Relaxed structures: Pnma InSbS3(001) on Fm-3m Na2S(111)

2 cells of InSbS3(001) on 4 of Na2S(111), with [010] along [1-21]; the film is strained by +3.6% and −1.7% in the plane and −0.8% along its normal. The learned potential PET-MAD placed the film on the substrate, for up to three pairs of terminations. DFT then relaxed up to 6 Å on each side of the interface, with the rest of the substrate held and the rest of the film rigid, and the same atoms of each slab alone.

The interface (12 In, 40 Na, 56 S and 12 Sb atoms), relaxed in r2SCAN+rVV10:
120
Lattice="0 7.9313 0 -9.1583 0 0 0 0 50.4" pbc="T T F"
Na -6.864 1.322 6.503
Na -2.284 1.322 6.503
Na -9.153 5.288 6.503
Na -4.574 5.288 6.503
S -9.15 2.645 7.356
S -4.571 2.645 7.356
S -6.861 6.611 7.356
S -2.282 6.611 7.356
Na -9.147 0.006 8.333
Na -4.568 0.006 8.333
Na -6.858 3.972 8.333
Na -2.278 3.972 8.333
Na -4.585 2.64 10.185
Na -0.006 2.64 10.185
Na -6.875 6.606 10.185
Na -2.296 6.606 10.185
S -4.579 0 11.116
S 0 0 11.116
S -6.869 3.966 11.116
S -2.29 3.966 11.116
Na -6.869 1.322 12.051
Na -2.29 1.322 12.051
Na -4.579 5.287 12.051
Na 0 5.287 12.051
Na -4.579 0 13.921
Na 0 0 13.921
Na -6.869 3.966 13.921
Na -2.29 3.966 13.921
S -6.869 1.322 14.855
S -2.29 1.322 14.855
S -4.579 5.287 14.855
S 0 5.287 14.855
Na -4.579 2.644 15.79
Na 0 2.644 15.79
Na -6.869 6.609 15.79
Na -2.29 6.609 15.79
Na -6.869 1.322 17.659
Na -2.29 1.322 17.659
Na -4.579 5.287 17.659
Na 0 5.287 17.659
S -6.846 6.619 18.541
S -4.553 2.645 18.637
S -0.02 2.664 18.602
S -2.307 6.578 18.614
Na -6.854 3.985 19.525
Na -2.293 3.958 19.521
Na -0.006 7.91 19.467
Na -4.564 0.014 19.581
Na -6.81 6.67 21.33
Na -9.036 2.568 21.439
Na -4.657 2.626 21.54
Na -2.349 6.594 21.477
S -9.126 7.897 22.145
S -6.856 3.971 22.262
S -4.582 0.001 22.431
S -2.416 4.059 22.785
Na -8.956 5.341 23.119
Na -2.207 1.148 23.214
Na -6.958 1.297 23.582
Na -4.987 5.412 23.639
S -0.575 2.345 25.116
S -0.859 6.256 25.396
Sb -2.204 4.12 25.453
S -6.944 0.35 26.408
S -6.814 4.303 26.439
Sb -2.517 0.166 26.475
In -8.415 2.368 27.296
In -8.292 6.244 27.269
S -3.927 2.248 27.723
S -3.854 6.365 27.752
S -1.041 4.147 28.132
S -0.925 0.348 28.295
In -5.664 0.335 28.639
In -5.785 4.242 28.738
S -7.132 2.261 29.531
S -7.112 6.288 29.502
Sb -2.428 2.511 29.685
Sb -2.698 6.376 30.101
S -4.141 0.338 30.684
S -4.141 4.304 30.684
S -8.722 0.336 31.881
S -8.722 4.302 31.881
Sb -7.226 2.327 32.655
Sb -7.226 6.292 32.655
S -2.473 2.311 33.051
S -2.473 6.277 33.051
In -1.075 0.328 33.97
In -1.075 4.293 33.97
S -5.578 0.348 34.348
S -5.578 4.313 34.348
S -8.477 2.319 34.835
S -8.477 6.285 34.835
In -3.816 2.336 35.21
In -3.816 6.302 35.21
S -2.421 0.355 36.128
S -2.421 4.321 36.128
Sb -6.828 0.348 36.523
Sb -6.828 4.314 36.523
S -5.329 2.331 37.299
S -5.329 6.296 37.299
S -0.755 2.329 38.5
S -0.755 6.295 38.5
Sb -2.283 0.346 39.258
Sb -2.283 4.312 39.258
S -6.936 0.358 39.685
S -6.936 4.324 39.685
In -8.337 2.343 40.536
In -8.337 6.309 40.536
S -3.933 2.336 40.909
S -3.933 6.301 40.909
S -1.008 0.345 41.399
S -1.008 4.311 41.399
In -5.773 0.36 41.976
In -5.773 4.325 41.976
S -7.182 2.341 42.793
S -7.182 6.307 42.793
Sb -2.584 2.356 42.946
Sb -2.584 6.322 42.946
S -4.042 0.357 43.859
S -4.042 4.323 43.859

The strained slab of Pnma InSbS3(001) alone (12 In, 36 S and 12 Sb atoms), relaxed in r2SCAN+rVV10:
60
Lattice="0 7.9313 0 -9.1583 0 0 0 0 32" pbc="T T F"
S -0.849 2.328 6.695
S -0.849 6.294 6.694
Sb -2.289 0.347 7.626
Sb -2.29 4.313 7.625
S -6.868 0.347 7.784
S -6.866 4.313 7.783
In -8.284 2.331 8.601
In -8.283 6.295 8.6
S -3.888 2.328 9.182
S -3.888 6.294 9.183
S -0.941 0.345 9.654
S -0.942 4.31 9.653
In -5.713 0.347 10.04
In -5.713 4.312 10.04
S -7.117 2.329 10.895
S -7.116 6.295 10.895
Sb -2.623 2.331 11.335
Sb -2.623 6.296 11.337
S -4.143 0.346 12.089
S -4.143 4.312 12.089
S -8.723 0.344 13.286
S -8.723 4.31 13.286
Sb -7.228 2.335 14.061
Sb -7.228 6.3 14.061
S -2.475 2.319 14.456
S -2.475 6.285 14.456
In -1.077 0.336 15.376
In -1.077 4.301 15.376
S -5.58 0.356 15.753
S -5.58 4.321 15.753
S -8.478 2.327 16.24
S -8.478 6.293 16.24
In -3.818 2.344 16.615
In -3.818 6.31 16.615
S -2.423 0.363 17.534
S -2.423 4.329 17.534
Sb -6.829 0.356 17.928
Sb -6.829 4.322 17.928
S -5.331 2.339 18.704
S -5.331 6.304 18.704
S -0.757 2.337 19.906
S -0.757 6.303 19.906
Sb -2.284 0.354 20.664
Sb -2.284 4.32 20.664
S -6.937 0.366 21.091
S -6.937 4.332 21.091
In -8.338 2.351 21.942
In -8.338 6.317 21.942
S -3.934 2.344 22.314
S -3.934 6.309 22.314
S -1.01 0.353 22.804
S -1.01 4.319 22.804
In -5.775 0.368 23.382
In -5.775 4.333 23.382
S -7.184 2.349 24.198
S -7.184 6.315 24.198
Sb -2.585 2.364 24.352
Sb -2.585 6.33 24.352
S -4.044 0.365 25.264
S -4.044 4.331 25.264
